Relaxed structures from a DFT study of these cases:
- an O vacancy with added 2 H near the interface of amorphous HfO2 on amorphous InGa3Zn2O8
- an O vacancy near the interface of amorphous HfO2 on amorphous InGa3Zn2O8

They can include metastable forms and reference structures, such as a clean host or a free molecule. Learned potentials proposed many of the starting structures, and made any amorphous part.

A periodic cell (Ga30H2Hf40In10O159Zn20, charge +4), relaxed in r2SCAN:
261
Lattice="11 0 0 0 11 0 0 0 25.96" pbc="T T T"
Ga 0.922 4.76 0.286
O 0.694 1.278 0.353
Ga 1.89 9.279 0.565
O 4.593 5.673 0.726
O 0.723 7.88 0.744
O 4.349 10.966 0.661
O 3.563 8.424 0.907
Zn 4.818 1.861 1.031
O 10.32 5.751 0.971
In 9.734 2.437 1.072
O 7.714 9.927 1.335
Zn 7.307 0.829 1.723
O 1.904 5.48 1.739
O 7.265 5.863 1.681
Zn 7.165 7.946 1.797
In 9.824 9.844 1.825
O 1.063 10.314 1.9
Ga 1.44 1.301 2.1
O 6.262 2.626 2.146
Zn 5.789 4.585 2.123
Ga 4.566 9.771 2.111
O 3.204 2.021 2.201
O 0.631 3.058 2.328
Ga 0.551 6.758 2.294
O 9.176 7.791 2.281
O 9.357 0.867 2.444
Ga 8.953 5.562 2.542
In 3.502 6.795 2.477
O 8.908 3.689 2.563
Zn 2.748 3.839 2.745
O 5.297 8.081 2.857
O 5.797 0.073 3.007
O 1.723 7.871 3.178
O 4.315 4.978 3.415
O 3.373 10.146 3.471
O 10.625 5.781 3.579
Zn 4.05 0.99 3.738
Zn 7.567 2.841 3.652
Ga 1.515 9.687 3.711
Ga 0.265 4.072 3.869
O 1.196 0.781 4.01
O 10.34 9.687 3.989
O 8.176 6.115 4.243
In 9.107 7.99 4.443
In 10.105 0.856 4.462
Ga 6.79 10.696 4.491
O 1.986 4.282 4.584
Ga 5.497 7.947 4.711
O 7.153 8.932 4.697
O 8.035 1.069 4.899
O 3.481 7.001 4.909
O 10.32 2.996 5.018
O 6.594 3.611 5.093
Ga 3.505 5.161 5.187
O 3.69 1.905 5.338
Ga 7.2 5.257 5.491
O 1.667 9.477 5.604
O 5.879 6.491 5.725
O 5.943 0.297 6.015
In 1.877 1.197 6.018
Zn 5.031 2.967 6.138
Ga 2.818 8.186 6.123
O 9.739 7.999 6.43
O 4.634 8.791 6.371
O 10.796 0.378 6.509
Zn 0.019 9.406 6.645
Ga 7.487 1.256 6.74
Ga 10.466 3.492 6.776
O 4.082 4.611 6.883
Ga 4.787 10.484 7.141
O 7.917 5.318 7.22
O 10.597 5.271 7.175
O 0.997 2.612 7.35
Zn 5.7 7.315 7.415
O 3.075 0.072 7.492
O 9.062 2.413 7.491
Ga 9.161 6.664 7.534
O 6.279 2.427 7.563
O 2.093 7.66 7.747
O 8.313 10.892 7.797
Zn 0.965 6.081 8.135
Ga 9.948 0.772 8.156
O 7.363 7.758 8.323
In 7.641 3.729 8.599
O 0.417 10.006 8.679
O 5.747 10.519 8.717
Ga 4.222 4.801 8.796
Ga 7.429 9.562 8.83
Zn 1.923 2.726 8.929
O 4.58 6.755 8.939
Ga 2.249 10.438 9
O 10.214 7.08 9.114
Zn 5.399 1.642 9.165
O 3.826 3.026 9.223
O 2.359 5.652 9.54
Ga 2.871 7.552 9.478
O 9.181 4.369 9.843
O 6.06 4.712 9.81
Ga 10.681 8.824 9.923
O 3.45 9.314 9.915
O 1.983 0.916 10.028
O 9.94 1.241 10.011
O 7.114 2.165 10.043
O 8.908 9.45 10.098
In 6.302 6.783 10.261
Ga 9.532 6.02 10.502
O 1.26 7.952 10.583
O 6.373 8.949 10.617
O 1.268 3.342 10.68
Ga 4.937 10.134 10.842
O 4.807 0.947 10.877
Ga 8.329 1.259 11.035
Zn 0.526 0.473 11.137
In 3.232 2.181 11.332
In 10.302 3.195 11.283
Ga 1.847 5.071 11.281
O 8.174 6.941 11.254
Zn 6.77 3.502 11.501
Ga 7.975 8.889 11.632
O 10.839 5.343 11.657
O 3.452 4.22 11.754
O 10.948 9.729 11.835
O 5.108 6.753 12.046
O 8.486 2.771 12.213
O 7.894 10.92 12.2
Ga 1.05 8.242 12.441
O 10.793 1.421 12.672
Ga 4.682 5.134 12.709
O 1.953 6.407 12.735
O 5.03 10.062 12.792
O 2.518 1.092 13
O 5.843 3.774 13.157
Zn 5.599 8.221 13.246
Zn 9.854 10.648 13.175
O 7.516 8.537 13.368
O 1.15 3.835 13.497
O 10.536 7.617 13.468
Hf 0.058 5.714 13.701
Zn 3.347 10.442 13.686
O 2.216 8.75 13.807
H 2.005 4.123 13.869
Hf 6.867 0.297 14.071
Hf 1.115 1.815 14.226
O 9.184 5.338 14.276
O 3.872 5.15 14.433
Zn 8.701 7.414 14.366
Hf 3.019 7.042 14.673
O 8.708 10.525 14.717
O 5.168 1.51 14.841
O 4.878 7.754 14.985
O 7.787 1.815 15.156
O 10.275 2.617 15.232
Hf 4.905 3.523 15.172
O 0.361 0.187 15.251
Hf 8.432 3.764 15.275
O 1.297 5.963 15.261
O 6.036 10.204 15.444
O 2.5 2.662 15.501
O 2.932 10.539 15.624
O 6.576 4.5 15.779
Hf 9.518 0.858 16.022
H 0 3.567 16.199
O 7.943 7.469 16.201
Hf 1.224 9.614 16.4
Hf 4.582 0.324 16.484
Hf 6.164 8.478 16.517
O 2.585 7.699 16.625
O 10.876 7.924 16.682
O 0.453 4.038 16.961
O 4.449 3.422 17.106
O 8.799 4.363 17.105
Hf 0.989 6.268 17.245
Hf 2.319 3.039 17.434
O 10.157 10.311 17.382
Hf 7.086 5.543 17.64
O 4.731 9.535 17.645
O 6.068 0.998 17.725
O 5.465 6.958 17.654
O 9.379 1.777 17.839
Hf 9.151 8.382 17.796
O 7.431 9.486 17.93
O 3.459 1.358 17.979
O 2.41 4.979 18.123
O 1.889 10.017 18.12
O 0.931 1.841 18.484
Hf 3.692 7.898 18.508
Hf 10.238 3.527 18.732
O 8.305 6.74 18.71
O 10.832 5.662 18.821
Hf 5.363 2.618 18.86
O 6.332 4.368 18.913
O 1.709 7.424 19.03
Hf 10.277 0.42 19.152
Hf 6.676 10.909 19.402
O 10.206 8.344 19.515
Hf 2.797 0.28 19.566
O 7.085 1.927 19.888
O 8.881 4.367 19.936
O 3.89 6.38 19.867
O 4.784 0.839 20.097
Hf 1.814 5.561 20.076
O 3.463 9.327 20.067
O 8.613 10.666 20.092
O 0.801 3.82 20.247
O 0.836 10.79 20.342
O 9.939 2.03 20.411
Hf 9.515 6.298 20.403
O 4.374 3.414 20.458
Hf 0.913 8.713 20.615
O 6.313 9.683 21.019
O 2.474 1.638 21.102
Hf 7.804 3.191 21.29
O 0.433 6.697 21.288
O 8.228 7.563 21.33
Hf 4.699 5.252 21.407
Hf 0.611 2.195 21.544
O 6.684 4.839 21.779
O 2.635 5.433 21.889
Hf 4.478 8.957 21.927
Hf 8.288 9.508 21.862
O 10.421 9.345 21.986
Hf 4.324 1.953 22.077
O 5.396 7.11 22.095
O 2.369 8.331 22.11
O 9.141 5.376 22.277
O 6.318 2.116 22.498
O 4.245 10.887 22.513
Hf 7.336 6.554 22.908
O 8.777 2.711 22.987
O 4.313 3.909 22.985
O 0.53 3.41 23.103
O 0.542 0.86 23.217
Hf 1.698 6.699 23.191
O 7.4 8.57 23.509
O 8.819 10.664 23.507
Hf 10.806 10.087 23.825
Hf 9.71 4.326 23.921
O 3.248 1.651 24.028
O 0.386 8.12 24
O 4.374 8.859 24.03
Hf 7.167 2.112 24.417
O 3.215 6.316 24.423
O 0.388 5.708 24.547
O 5.918 5.867 24.456
O 6.135 0.209 24.628
O 8.668 6.307 24.587
Hf 3.982 10.798 24.581
Hf 1.338 2.149 24.663
Hf 4.218 4.413 24.905
O 1.969 10.197 24.939
O 8.124 3.79 25.148
Hf 7.589 9.912 25.165
O 5.488 2.911 25.409
Hf 10.252 7.28 25.447
Hf 4.765 7.39 25.378
O 10.75 3.428 25.523
O 2.396 3.765 25.526
O 9.703 9.341 25.564
Zn 7.309 5.393 25.808
O 8.254 1.146 25.869
O 6.44 8.293 25.927

A periodic cell (Ga30H2Hf40In10O159Zn20, charge +4), relaxed in r2SCAN:
261
Lattice="11 0 0 0 11 0 0 0 25.96" pbc="T T T"
Ga 0.917 4.753 0.29
O 0.691 1.274 0.362
Ga 1.886 9.28 0.567
O 4.592 5.661 0.724
O 0.714 7.885 0.745
O 4.35 10.964 0.666
O 3.559 8.418 0.909
Zn 4.818 1.859 1.035
O 10.314 5.75 0.978
In 9.734 2.43 1.079
O 7.706 9.926 1.332
Zn 7.305 0.826 1.728
O 1.901 5.479 1.736
O 7.26 5.859 1.691
Zn 7.162 7.944 1.803
In 9.817 9.84 1.83
O 1.058 10.31 1.907
Ga 1.438 1.295 2.108
Zn 5.786 4.58 2.128
Ga 4.563 9.768 2.115
O 3.201 2.018 2.202
O 6.26 2.622 2.154
O 0.629 3.055 2.327
Ga 0.548 6.755 2.294
O 9.167 7.791 2.292
O 9.352 0.861 2.454
Ga 8.95 5.561 2.549
In 3.498 6.793 2.479
O 8.907 3.688 2.567
Zn 2.743 3.836 2.744
O 5.296 8.079 2.858
O 5.798 0.067 3.016
O 1.719 7.867 3.18
O 4.31 4.976 3.414
O 3.368 10.148 3.471
O 10.624 5.781 3.583
Zn 4.056 0.989 3.738
Zn 7.57 2.84 3.659
Ga 1.512 9.682 3.717
Ga 0.255 4.067 3.864
O 1.19 0.779 4.018
O 10.334 9.683 3.998
O 8.182 6.107 4.258
In 10.101 0.844 4.477
In 9.109 7.985 4.46
Ga 6.787 10.693 4.503
O 1.975 4.286 4.578
Ga 5.493 7.944 4.712
O 7.152 8.928 4.706
O 8.031 1.069 4.907
O 3.485 7.002 4.911
O 10.305 2.995 5.014
O 6.61 3.597 5.118
Ga 3.495 5.159 5.183
O 3.695 1.913 5.329
Ga 7.207 5.25 5.509
O 1.662 9.474 5.608
O 5.885 6.487 5.722
O 5.935 0.301 6.024
In 1.888 1.2 6.018
Ga 2.814 8.183 6.129
Zn 5.029 2.968 6.153
O 9.754 7.985 6.447
O 4.629 8.802 6.366
O 10.797 0.384 6.536
Ga 7.469 1.273 6.741
Zn 0.029 9.403 6.676
Ga 10.477 3.482 6.769
O 4.075 4.61 6.871
O 7.922 5.312 7.241
Ga 4.787 10.49 7.157
O 1.031 2.642 7.314
O 10.565 5.234 7.269
Zn 5.682 7.322 7.401
O 3.073 0.072 7.49
O 9.062 2.437 7.512
O 6.274 2.429 7.59
Ga 9.136 6.683 7.569
O 2.076 7.646 7.745
O 8.298 10.898 7.77
Zn 0.97 6.064 8.147
Ga 9.918 0.778 8.165
O 7.367 7.755 8.296
In 7.652 3.736 8.617
O 0.428 9.953 8.688
O 5.753 10.501 8.736
Ga 4.214 4.808 8.776
Ga 7.452 9.559 8.809
Zn 1.87 2.721 8.946
O 4.557 6.804 8.907
Ga 2.239 10.433 8.993
Zn 5.402 1.744 9.23
O 3.787 3.031 9.235
O 10.182 7.028 9.162
O 2.386 5.63 9.529
Ga 2.872 7.554 9.48
O 6.002 4.761 9.696
Ga 10.689 8.774 9.939
O 3.447 9.327 9.905
O 1.948 0.902 10.024
O 9.925 1.217 10
O 7.131 2.217 10.1
O 8.908 9.414 10.052
In 6.298 6.799 10.207
O 8.859 4.351 10.257
Ga 9.502 6.024 10.592
O 1.296 7.915 10.593
O 6.37 8.932 10.614
O 1.201 3.335 10.671
Ga 4.974 10.148 10.716
O 4.793 0.94 10.881
Ga 8.353 1.264 11.045
Zn 0.458 0.398 11.072
Ga 1.823 5.058 11.25
In 3.194 2.154 11.326
O 8.128 6.97 11.299
Zn 7.099 3.696 11.493
In 10.361 3.202 11.64
O 10.896 5.431 11.638
Ga 7.978 8.9 11.62
O 3.391 4.179 11.804
O 10.896 9.63 11.802
O 5.031 6.84 11.958
O 7.854 10.864 12.112
O 8.504 2.613 12.411
Ga 1.037 8.197 12.463
Ga 4.645 5.199 12.576
O 10.761 1.218 12.663
O 2.016 6.394 12.766
O 5.122 10.111 12.816
O 2.523 1.076 13.003
O 5.996 4.025 13.02
Zn 5.641 8.189 13.22
Zn 9.814 10.56 13.18
O 0.698 3.678 13.403
O 7.539 8.588 13.404
O 10.572 7.566 13.51
Hf 0.225 5.63 13.743
Zn 3.354 10.429 13.668
O 2.223 8.766 13.825
Hf 6.676 0.192 13.899
Hf 1.069 1.832 14.168
O 4.033 5.25 14.403
O 9.31 5.352 14.37
Zn 8.749 7.39 14.361
O 5.241 1.671 14.522
Hf 3.097 7.076 14.68
O 8.595 10.705 14.658
Hf 5.18 3.713 14.968
O 4.92 7.877 14.985
O 0.369 0.105 15.222
O 10.219 2.498 15.289
O 1.448 5.924 15.303
Hf 8.595 3.808 15.392
O 5.889 10.399 15.494
O 7.661 1.874 15.604
O 2.405 2.333 15.612
O 6.737 4.656 15.722
O 3.076 10.531 15.651
Hf 9.562 0.741 16.085
H 0.032 3.536 16.196
O 7.928 7.526 16.207
Hf 4.468 0.825 16.286
H 7.098 1.692 16.411
Hf 1.336 9.618 16.368
O 2.664 7.725 16.64
Hf 6.169 8.664 16.55
O 10.939 7.918 16.664
O 4.565 3.159 16.808
O 0.449 4.047 16.936
O 8.853 4.419 17.193
Hf 1.054 6.289 17.256
Hf 2.261 3.008 17.448
O 10.27 10.295 17.431
O 6.049 1.062 17.601
Hf 7.093 5.679 17.598
O 5.483 7.034 17.593
Hf 9.221 8.381 17.767
O 7.587 9.621 17.807
O 9.37 1.743 17.878
O 4.977 9.57 18.014
O 3.464 1.442 18.059
O 2.458 4.935 18.126
O 2.025 10.016 18.085
O 0.899 1.898 18.5
Hf 3.749 7.947 18.538
Hf 10.242 3.527 18.748
O 8.325 6.79 18.721
Hf 5.366 2.65 18.826
O 6.251 4.424 18.753
O 10.865 5.662 18.814
O 1.739 7.423 19.028
Hf 10.183 0.396 19.223
Hf 6.55 10.831 19.308
O 10.237 8.353 19.513
Hf 2.808 0.264 19.575
O 7.039 1.936 19.816
O 3.928 6.405 19.863
O 8.877 4.374 19.951
O 4.784 0.82 20.083
Hf 1.836 5.559 20.073
O 8.514 10.658 20.088
O 3.359 9.32 20.153
O 0.785 3.84 20.277
O 0.827 10.79 20.294
O 4.397 3.42 20.446
Hf 9.536 6.306 20.41
O 9.909 2.032 20.455
Hf 0.953 8.716 20.621
O 6.267 9.638 20.979
O 2.475 1.637 21.11
Hf 7.803 3.142 21.269
O 0.455 6.701 21.28
O 8.23 7.563 21.325
Hf 4.718 5.251 21.41
Hf 0.616 2.204 21.554
O 6.708 4.825 21.749
Hf 8.248 9.507 21.846
O 2.651 5.437 21.882
Hf 4.463 8.945 21.955
O 10.407 9.368 21.961
Hf 4.329 1.948 22.07
O 5.397 7.097 22.112
O 2.355 8.327 22.172
O 9.171 5.409 22.294
O 6.33 2.094 22.479
O 4.257 10.885 22.519
Hf 7.344 6.548 22.908
O 8.774 2.715 22.985
O 4.327 3.899 22.979
O 0.538 3.411 23.113
O 0.531 0.858 23.217
Hf 1.685 6.683 23.198
O 7.375 8.565 23.499
O 8.796 10.657 23.497
Hf 10.782 10.081 23.808
Hf 9.706 4.325 23.924
O 3.246 1.651 24.024
O 0.354 8.11 23.987
O 4.375 8.86 24.047
Hf 7.171 2.108 24.416
O 3.212 6.306 24.424
O 5.916 5.854 24.454
O 6.133 0.209 24.633
O 0.381 5.705 24.562
O 8.655 6.309 24.599
Hf 3.979 10.801 24.588
Hf 1.336 2.139 24.67
Hf 4.216 4.403 24.903
O 1.969 10.198 24.942
O 8.116 3.791 25.144
Hf 7.578 9.902 25.164
O 5.487 2.903 25.408
Hf 4.763 7.378 25.381
O 10.744 3.421 25.525
O 2.393 3.758 25.527
Hf 10.241 7.281 25.452
O 9.689 9.341 25.559
Zn 7.301 5.39 25.816
O 8.254 1.15 25.871
O 6.44 8.278 25.929

A periodic cell (Ga30H2Hf40In10O159Zn20, charge +4), relaxed in r2SCAN:
261
Lattice="11 0 0 0 11 0 0 0 25.96" pbc="T T T"
Ga 0.914 4.812 0.252
O 0.68 1.306 0.367
Ga 1.875 9.326 0.564
O 4.587 5.704 0.718
O 4.339 10.98 0.658
O 0.675 7.954 0.774
O 3.533 8.447 0.911
Zn 4.814 1.877 1.023
O 10.316 5.796 0.97
In 9.763 2.438 1.097
O 7.718 9.958 1.327
Zn 7.313 0.85 1.735
O 1.892 5.492 1.718
O 7.237 5.869 1.719
Zn 7.143 7.965 1.805
In 9.813 9.838 1.847
O 1.052 10.337 1.923
Ga 1.436 1.29 2.123
Zn 5.781 4.573 2.128
Ga 4.549 9.774 2.109
O 3.193 2.019 2.186
O 6.266 2.617 2.154
Ga 0.552 6.766 2.292
O 9.123 7.795 2.314
O 0.623 3.04 2.356
O 9.353 0.87 2.475
Ga 8.942 5.587 2.55
In 3.503 6.779 2.474
O 8.92 3.709 2.561
Zn 2.702 3.832 2.724
O 5.279 8.077 2.859
O 5.8 0.057 3.005
O 1.735 7.866 3.176
O 4.293 4.931 3.392
O 3.365 10.162 3.47
O 10.626 5.79 3.577
Zn 4.078 0.999 3.714
Zn 7.597 2.846 3.655
Ga 1.522 9.675 3.728
Ga 0.219 4.064 3.877
O 1.186 0.766 4.043
O 10.328 9.664 4.01
O 8.202 6.072 4.292
In 10.099 0.818 4.505
In 9.1 7.963 4.484
Ga 6.776 10.662 4.495
O 1.948 4.263 4.574
Ga 5.487 7.902 4.711
O 7.139 8.898 4.703
O 8.035 1.009 4.946
O 3.492 6.936 4.892
O 10.268 2.978 5.022
O 6.643 3.565 5.123
Ga 3.497 5.088 5.166
O 3.712 1.952 5.28
Ga 7.226 5.214 5.543
O 1.646 9.398 5.605
O 5.899 6.45 5.721
O 5.908 0.255 6.013
In 1.912 1.251 5.993
Zn 5.081 2.914 6.145
Ga 2.788 8.097 6.107
O 4.601 8.74 6.358
O 9.75 7.937 6.469
O 10.81 0.363 6.571
Zn 0.013 9.37 6.661
Ga 7.457 1.168 6.771
Ga 10.457 3.43 6.784
O 4.093 4.54 6.846
Ga 4.754 10.429 7.139
O 1.071 2.681 7.281
O 7.902 5.248 7.299
O 10.51 5.176 7.295
O 3.046 0.068 7.427
Zn 5.673 7.283 7.399
O 6.293 2.36 7.602
O 9.087 2.37 7.574
Ga 9.094 6.661 7.608
O 2.041 7.539 7.71
O 8.293 10.823 7.831
Zn 0.952 5.972 8.12
Ga 9.918 0.688 8.211
O 7.386 7.704 8.269
In 7.672 3.646 8.657
Ga 4.244 4.722 8.735
O 0.369 9.889 8.701
O 5.736 10.467 8.698
Zn 1.864 2.663 8.938
O 4.542 6.7 8.871
Ga 7.42 9.484 8.872
Ga 2.192 10.38 8.901
Zn 5.419 1.613 9.217
O 3.789 2.965 9.239
O 10.159 6.937 9.211
Ga 2.85 7.466 9.441
O 2.36 5.551 9.523
O 6.016 4.669 9.66
O 3.427 9.243 9.683
O 1.938 0.832 9.973
Ga 10.686 8.688 9.979
O 9.884 1.125 10.07
O 7.155 2.116 10.111
In 6.283 6.708 10.184
O 8.919 9.361 10.152
O 8.857 4.179 10.466
O 6.375 8.858 10.523
Ga 9.507 5.916 10.648
O 1.305 7.851 10.617
O 1.151 3.238 10.66
Ga 4.864 10.004 10.703
O 4.803 0.836 10.867
Ga 8.273 1.016 11.044
Zn 0.492 0.341 11.082
Ga 1.785 4.945 11.21
In 3.219 2.064 11.283
O 8.102 6.859 11.256
Zn 7.098 3.525 11.531
In 10.309 3.048 11.669
O 10.929 5.363 11.678
Ga 7.916 8.792 11.668
O 3.332 4.089 11.86
O 4.973 6.805 11.866
O 0.002 9.59 11.869
O 7.581 10.705 12.124
Ga 4.598 5.187 12.498
Ga 1.086 8.122 12.505
O 4.618 9.655 12.51
O 10.757 1.204 12.65
O 8.194 2.173 12.627
O 2.061 6.393 12.828
O 2.504 1.011 12.949
O 6.113 4.228 12.961
Zn 5.609 8.161 13.185
O 0.635 3.604 13.415
O 7.531 8.34 13.414
Zn 10.149 10.431 13.378
O 10.566 7.471 13.488
Zn 3.326 10.363 13.644
Hf 0.293 5.567 13.783
Hf 7.072 0.668 13.89
O 2.066 8.717 14.072
Hf 1.13 1.787 14.172
O 5.333 1.877 14.404
O 4.117 5.26 14.376
Zn 8.867 7.441 14.457
O 8.688 10.691 14.619
O 9.478 5.306 14.676
Hf 3.125 7.037 14.717
Hf 5.398 3.842 14.894
H 7.289 5.589 15.007
O 4.913 7.943 14.995
O 0.384 10.914 15.083
O 10.401 2.223 15.316
O 5.982 10.605 15.292
O 1.513 5.826 15.358
O 7.818 2.014 15.624
O 2.495 2.397 15.559
O 3.146 10.649 15.595
O 7.011 4.923 15.653
Hf 9.22 3.774 15.886
Hf 9.617 0.62 16.145
Hf 4.534 1.016 16.149
O 7.938 7.596 16.231
Hf 1.47 9.558 16.252
H 7.222 1.834 16.409
Hf 6.202 8.849 16.429
O 2.659 7.711 16.641
O 10.898 7.904 16.627
O 4.946 3.31 16.721
O 0.096 4.092 16.937
Hf 0.976 6.29 17.272
Hf 1.963 3.047 17.354
O 6.042 1.15 17.545
O 10.423 10.292 17.469
O 8.596 4.389 17.607
O 5.49 7.194 17.55
O 7.705 9.816 17.648
O 9.391 1.773 17.846
Hf 7.014 5.813 17.756
Hf 9.235 8.439 17.774
O 3.461 1.711 17.962
O 5.083 9.668 17.971
O 2.22 10.014 17.971
O 2.359 4.891 18.086
O 0.882 1.834 18.494
Hf 3.743 8.076 18.496
Hf 5.327 2.763 18.782
O 8.28 6.908 18.788
Hf 10.172 3.61 18.897
O 10.821 5.718 18.887
O 6.089 4.656 18.987
O 1.714 7.468 19.002
Hf 10.187 0.428 19.23
Hf 6.53 10.917 19.231
Hf 2.805 0.381 19.437
O 10.234 8.399 19.532
O 7.009 2.042 19.758
O 3.896 6.472 19.774
O 4.758 0.886 19.977
Hf 1.846 5.614 20.059
O 3.366 9.41 20.124
O 8.486 10.719 20.057
O 8.902 4.467 20.173
O 0.86 10.793 20.198
O 0.816 3.862 20.276
O 4.342 3.435 20.448
O 9.926 2.06 20.46
Hf 9.538 6.425 20.496
Hf 0.984 8.771 20.611
O 6.251 9.728 20.93
O 2.456 1.637 21.09
Hf 7.713 3.182 21.297
Hf 4.758 5.304 21.298
O 0.479 6.748 21.294
O 8.183 7.66 21.339
Hf 0.624 2.249 21.573
O 6.714 4.882 21.82
O 2.701 5.527 21.845
Hf 8.207 9.597 21.831
Hf 4.468 9.019 21.923
O 10.402 9.447 21.937
Hf 4.291 2.011 22.061
O 5.383 7.155 22.054
O 2.362 8.394 22.156
O 9.194 5.617 22.412
O 6.306 2.118 22.483
O 4.284 10.95 22.513
O 4.336 3.966 22.942
O 8.763 2.792 22.966
Hf 7.317 6.638 22.95
O 0.534 3.466 23.117
O 0.523 0.908 23.217
Hf 1.693 6.743 23.18
O 7.309 8.662 23.488
O 8.781 10.717 23.491
Hf 10.768 10.128 23.796
Hf 9.694 4.38 23.93
O 3.23 1.703 24.006
O 0.362 8.165 23.975
O 4.361 8.909 24.03
Hf 7.158 2.164 24.43
O 3.188 6.354 24.431
O 0.372 5.76 24.546
O 5.886 5.925 24.451
Hf 3.977 10.846 24.575
O 6.128 0.27 24.655
Hf 1.327 2.18 24.682
O 8.591 6.438 24.681
Hf 4.212 4.46 24.866
O 1.964 10.251 24.943
O 8.084 3.873 25.111
Hf 7.568 9.95 25.168
O 5.473 2.953 25.408
Hf 10.24 7.331 25.444
Hf 4.733 7.436 25.384
O 10.732 3.467 25.529
O 2.386 3.805 25.499
O 9.678 9.388 25.543
Zn 7.266 5.453 25.833
O 8.256 1.219 25.874
O 6.409 8.337 25.942
